Relaxed structures from a DFT study of CH3N adsorbed on Si-terminated CoSi2(111) precovered with 13.5 Si per nm²

They can include metastable forms and reference structures, such as a clean host or a free molecule. Learned potentials proposed many of the starting structures, and made any amorphous part.

A slab (CCo36H3NSi87), relaxed in rev-vdW-DF2 with the first 54 atoms held:
128
Lattice="11.3475 0 0 -5.6737 9.8272 0 0 0 30" pbc="T T F"
Si 0 2.184 6
Si 3.783 2.184 6
Si 7.565 2.184 6
Si -1.891 5.46 6
Si 1.891 5.46 6
Si 5.674 5.46 6
Si -3.782 8.735 6
Si 0 8.735 6
Si 3.783 8.735 6
Co 1.891 1.092 6.772
Co 5.674 1.092 6.772
Co 9.456 1.092 6.772
Co 0 4.368 6.772
Co 3.783 4.368 6.772
Co 7.565 4.368 6.772
Co -1.891 7.643 6.772
Co 1.891 7.643 6.772
Co 5.674 7.643 6.772
Si 0 0 7.544
Si 3.783 0 7.544
Si 7.565 0 7.544
Si -1.891 3.276 7.544
Si 1.891 3.276 7.544
Si 5.674 3.276 7.544
Si -3.783 6.552 7.544
Si 0 6.552 7.544
Si 3.783 6.552 7.544
Si 1.891 1.092 9.088
Si 5.674 1.092 9.088
Si 9.456 1.092 9.088
Si 0 4.368 9.088
Si 3.783 4.368 9.088
Si 7.565 4.368 9.088
Si -1.891 7.643 9.088
Si 1.891 7.643 9.088
Si 5.674 7.643 9.088
Co 0 0 9.861
Co 3.783 0 9.861
Co 7.565 0 9.861
Co -1.891 3.276 9.861
Co 1.891 3.276 9.861
Co 5.674 3.276 9.861
Co -3.783 6.552 9.861
Co 0 6.552 9.861
Co 3.783 6.552 9.861
Si 0 2.184 10.633
Si 3.783 2.184 10.633
Si 7.565 2.184 10.633
Si -1.891 5.46 10.633
Si 1.891 5.46 10.633
Si 5.674 5.46 10.633
Si -3.782 8.735 10.633
Si 0 8.735 10.633
Si 3.783 8.735 10.633
Si 3.803 0.022 12.183
Si -1.869 3.266 12.178
Si 1.92 3.269 12.182
Si 5.703 3.261 12.187
Si -3.767 6.525 12.184
Si 0.019 6.532 12.186
Si 3.809 6.523 12.182
Si -5.643 9.819 12.171
Si 1.905 9.824 12.177
Co 0.027 2.176 12.928
Co -3.749 8.729 12.941
Co -0.001 8.737 12.938
Co 3.804 8.723 12.913
Co 3.807 2.22 12.989
Co 7.588 2.18 12.951
Co -1.879 5.439 12.968
Co 1.925 5.438 12.959
Co 5.677 5.422 12.982
Si 1.915 1.095 13.701
Si 5.683 1.098 13.727
Si 9.485 1.092 13.685
Si 0.019 4.355 13.707
Si -1.874 7.627 13.717
Si 1.895 7.641 13.655
Si 5.697 7.634 13.656
Si 3.785 4.373 13.835
Si 7.575 4.355 13.752
Si 0.054 2.181 15.229
Si 7.589 2.163 15.242
Si -3.731 8.733 15.239
Si -0.017 8.758 15.238
Si 3.811 8.758 15.183
Si 3.797 2.233 15.315
Si -1.892 5.425 15.271
Si 1.886 5.445 15.254
Si 5.689 5.413 15.288
Co 1.873 7.689 15.949
Co 1.909 1.096 16.022
Co 9.494 1.084 16.018
Co 0.006 4.341 16.029
Co 5.71 7.648 15.957
Co 5.696 1.124 16.083
Co 7.548 4.303 16.136
Co -1.873 7.613 16.064
Co 3.747 4.397 16.299
Si 3.781 6.641 16.544
Si 7.563 6.536 16.737
Si -5.635 9.783 16.727
Si -1.882 9.809 16.75
Si 1.935 9.813 16.72
Si -1.855 3.236 16.767
Si 0.03 6.531 16.757
Si 5.613 3.285 16.903
Si 1.906 3.238 17.043
Si 9.586 0.91 18.33
Si 1.941 1 18.316
Si 5.944 1.017 18.344
Si 0.053 4.236 18.331
Si 5.643 7.375 18.295
Si 1.999 7.456 18.274
Si 7.702 4.002 18.405
Si -1.81 7.525 18.403
Si 3.753 5.72 18.723
N 6.187 2.866 18.762
Si 3.915 0.006 19.317
Si 7.577 6.294 19.28
Si 5.774 9.578 19.329
Si -1.705 3.022 19.433
Si 0.127 6.395 19.367
Si 2.08 9.597 19.383
H 4.464 2.953 20.034
C 5.54 3.183 20.071
H 5.658 4.248 20.318
H 6.014 2.577 20.861

A slab (CCo36H3NSi87), relaxed in rev-vdW-DF2 with the first 54 atoms held:
128
Lattice="11.3475 0 0 -5.6737 9.8272 0 0 0 30" pbc="T T F"
Si 0 2.184 6
Si 3.783 2.184 6
Si 7.565 2.184 6
Si -1.891 5.46 6
Si 1.891 5.46 6
Si 5.674 5.46 6
Si -3.782 8.735 6
Si 0 8.735 6
Si 3.783 8.735 6
Co 1.891 1.092 6.772
Co 5.674 1.092 6.772
Co 9.456 1.092 6.772
Co 0 4.368 6.772
Co 3.783 4.368 6.772
Co 7.565 4.368 6.772
Co -1.891 7.643 6.772
Co 1.891 7.643 6.772
Co 5.674 7.643 6.772
Si 0 0 7.544
Si 3.783 0 7.544
Si 7.565 0 7.544
Si -1.891 3.276 7.544
Si 1.891 3.276 7.544
Si 5.674 3.276 7.544
Si -3.783 6.552 7.544
Si 0 6.552 7.544
Si 3.783 6.552 7.544
Si 1.891 1.092 9.088
Si 5.674 1.092 9.088
Si 9.456 1.092 9.088
Si 0 4.368 9.088
Si 3.783 4.368 9.088
Si 7.565 4.368 9.088
Si -1.891 7.643 9.088
Si 1.891 7.643 9.088
Si 5.674 7.643 9.088
Co 0 0 9.861
Co 3.783 0 9.861
Co 7.565 0 9.861
Co -1.891 3.276 9.861
Co 1.891 3.276 9.861
Co 5.674 3.276 9.861
Co -3.783 6.552 9.861
Co 0 6.552 9.861
Co 3.783 6.552 9.861
Si 0 2.184 10.633
Si 3.783 2.184 10.633
Si 7.565 2.184 10.633
Si -1.891 5.46 10.633
Si 1.891 5.46 10.633
Si 5.674 5.46 10.633
Si -3.782 8.735 10.633
Si 0 8.735 10.633
Si 3.783 8.735 10.633
Si 1.921 3.271 12.179
Si 5.697 3.267 12.177
Si 9.447 3.265 12.186
Si -3.763 6.536 12.182
Si 3.795 6.541 12.173
Si 0.004 6.565 12.189
Si -5.653 9.82 12.175
Si -1.865 9.824 12.183
Si 1.898 9.822 12.18
Co 0.012 2.188 12.915
Co 5.686 5.441 12.946
Co 1.899 5.459 12.927
Co 3.792 8.732 12.917
Co 3.823 2.184 12.963
Co 7.55 2.162 12.992
Co -1.883 5.451 12.973
Co -3.756 8.723 12.95
Co 0.009 8.755 13.001
Si 1.898 1.1 13.671
Si 9.477 1.087 13.706
Si 0.015 4.363 13.703
Si 3.78 4.378 13.728
Si 7.568 4.359 13.74
Si 1.91 7.64 13.705
Si 5.674 7.634 13.677
Si 5.673 1.095 13.819
Si -1.875 7.63 13.751
Si 0.009 2.194 15.209
Si 3.796 2.222 15.244
Si 5.667 5.44 15.236
Si 1.88 5.48 15.211
Si -3.794 8.704 15.222
Si 3.798 8.738 15.203
Si 7.555 2.15 15.287
Si -1.889 5.432 15.28
Si 0.036 8.749 15.301
Co 1.881 1.109 15.975
Co 9.473 1.085 16.035
Co 0.012 4.352 16.029
Co 5.652 7.646 16.002
Co 1.92 7.664 16.034
Co 7.542 4.316 16.094
Co 3.714 4.403 16.07
Co -1.854 7.625 16.138
Co 5.668 1.115 16.344
Si -1.961 9.813 16.543
Si -3.776 6.561 16.64
Si -5.629 9.825 16.712
Si -1.865 3.275 16.78
Si 5.597 3.364 16.825
Si 0.055 6.527 16.79
Si 1.954 9.818 16.84
Si 3.806 6.546 16.883
Si 1.911 3.261 16.978
Si 2.146 1.145 18.283
Si 0.164 4.4 18.316
Si 5.594 7.627 18.29
Si 2.183 7.683 18.31
Si 9.8 1.083 18.354
Si 7.56 3.837 18.442
Si 3.831 4.353 18.4
Si 6.476 1.532 18.546
Si -1.504 7.775 18.453
Si 4.422 0.409 18.769
Si 7.347 6.174 18.945
Si -1.608 3.223 19.4
Si 0.43 6.537 19.381
Si -5.349 9.802 19.361
Si 2.391 9.777 19.486
N -2.724 7.166 19.602
C -2.515 7.344 21.049
H -2.007 8.301 21.247
H -1.894 6.538 21.476
H -3.484 7.362 21.571

A slab (Co36Si87), relaxed in rev-vdW-DF2 with the first 54 atoms held:
123
Lattice="11.3475 0 0 -5.6737 9.8272 0 0 0 30" pbc="T T F"
Si 0 2.184 6
Si 3.783 2.184 6
Si 7.565 2.184 6
Si -1.891 5.46 6
Si 1.891 5.46 6
Si 5.674 5.46 6
Si -3.782 8.735 6
Si 0 8.735 6
Si 3.783 8.735 6
Co 1.891 1.092 6.772
Co 5.674 1.092 6.772
Co 9.456 1.092 6.772
Co 0 4.368 6.772
Co 3.783 4.368 6.772
Co 7.565 4.368 6.772
Co -1.891 7.643 6.772
Co 1.891 7.643 6.772
Co 5.674 7.643 6.772
Si 0 0 7.544
Si 3.783 0 7.544
Si 7.565 0 7.544
Si -1.891 3.276 7.544
Si 1.891 3.276 7.544
Si 5.674 3.276 7.544
Si -3.783 6.552 7.544
Si 0 6.552 7.544
Si 3.783 6.552 7.544
Si 1.891 1.092 9.088
Si 5.674 1.092 9.088
Si 9.456 1.092 9.088
Si 0 4.368 9.088
Si 3.783 4.368 9.088
Si 7.565 4.368 9.088
Si -1.891 7.643 9.088
Si 1.891 7.643 9.088
Si 5.674 7.643 9.088
Co 0 0 9.861
Co 3.783 0 9.861
Co 7.565 0 9.861
Co -1.891 3.276 9.861
Co 1.891 3.276 9.861
Co 5.674 3.276 9.861
Co -3.783 6.552 9.861
Co 0 6.552 9.861
Co 3.783 6.552 9.861
Si 0 2.184 10.633
Si 3.783 2.184 10.633
Si 7.565 2.184 10.633
Si -1.891 5.46 10.633
Si 1.891 5.46 10.633
Si 5.674 5.46 10.633
Si -3.782 8.735 10.633
Si 0 8.735 10.633
Si 3.783 8.735 10.633
Si 3.802 0.022 12.184
Si -1.866 3.264 12.178
Si 1.915 3.265 12.182
Si 5.699 3.258 12.179
Si 0.03 6.526 12.187
Si 3.803 6.527 12.18
Si 7.577 6.526 12.186
Si -5.646 9.82 12.173
Si 1.908 9.817 12.176
Co 0.024 2.176 12.936
Co 7.587 2.173 12.939
Co -3.752 8.731 12.941
Co 0 8.731 12.939
Co 3.802 8.721 12.922
Co 3.801 2.221 12.986
Co -1.874 5.442 12.959
Co 1.933 5.428 12.974
Co 5.666 5.425 12.973
Si 1.915 1.096 13.711
Si 5.681 1.096 13.711
Si 9.475 1.092 13.694
Si 0.02 4.355 13.716
Si 7.572 4.355 13.714
Si -1.878 7.628 13.72
Si 1.895 7.634 13.669
Si 5.696 7.63 13.668
Si 3.794 4.365 13.851
Si 0.039 2.175 15.242
Si 7.563 2.172 15.24
Si -3.739 8.731 15.244
Si -0.011 8.735 15.241
Si 3.799 8.755 15.199
Si 3.798 2.234 15.318
Si -1.873 5.438 15.259
Si 1.913 5.418 15.279
Si 5.682 5.415 15.282
Co 1.905 1.09 16.028
Co 5.689 1.094 16.03
Co 9.472 1.087 16.028
Co 0.02 4.336 16.041
Co 7.576 4.336 16.038
Co 1.886 7.656 15.963
Co 5.705 7.653 15.963
Co -1.877 7.615 16.067
Co 3.796 4.366 16.353
Si 3.794 6.621 16.581
Si 1.9 9.792 16.742
Si 5.69 9.79 16.737
Si -1.879 3.261 16.767
Si 0.024 6.529 16.771
Si 7.563 6.531 16.767
Si -1.881 9.806 16.776
Si 1.896 3.238 17.03
Si 5.692 3.243 17.035
Si 1.857 1.02 18.319
Si 5.731 1.019 18.32
Si 9.469 0.966 18.337
Si -0.012 4.242 18.336
Si 7.601 4.246 18.335
Si 1.984 7.434 18.299
Si 5.606 7.436 18.301
Si -1.875 7.571 18.394
Si 3.793 5.678 18.772
Si 1.929 9.646 19.327
Si 5.657 9.648 19.326
Si 3.794 0.019 19.366
Si 9.466 3.112 19.383
Si 0.058 6.418 19.36
Si 7.528 6.422 19.359
